Relaxed crystal structures

Pt2Be2Zn (Immm), no spin, relaxed in r2SCAN:
{"group": "Immm", "cell": {"a": 2.778, "b": 3.606, "c": 12.468}, "sites": [["Zn", "2a", 0, 0, 0], ["Be", "4j", 0.5, 0, 0.232], ["Pt", "4i", 0, 0, 0.3832]]}

ScMn2Ge2 (I4/mmm), relaxed in r2SCAN:
{"group": "I4/mmm", "cell": {"a": 3.9, "c": 10.937}, "sites": [["Sc", "2a", 0, 0, 0], ["Mn", "4d", 0, 0.5, 0.25], ["Ge", "4e", 0, 0, 0.3897]]}

NaMn2Ge2 (I4/mmm), relaxed in revTPSS:
{"group": "I4/mmm", "cell": {"a": 3.974, "c": 10.892}, "sites": [["Na", "2a", 0, 0, 0], ["Mn", "4d", 0, 0.5, 0.25], ["Ge", "4e", 0, 0, 0.3847]]}

CaMn2Al2 (I4/mmm), relaxed in revTPSS:
{"group": "I4/mmm", "cell": {"a": 3.925, "c": 12.001}, "sites": [["Ca", "2a", 0, 0, 0], ["Mn", "4d", 0, 0.5, 0.25], ["Al", "4e", 0, 0, 0.3889]]}
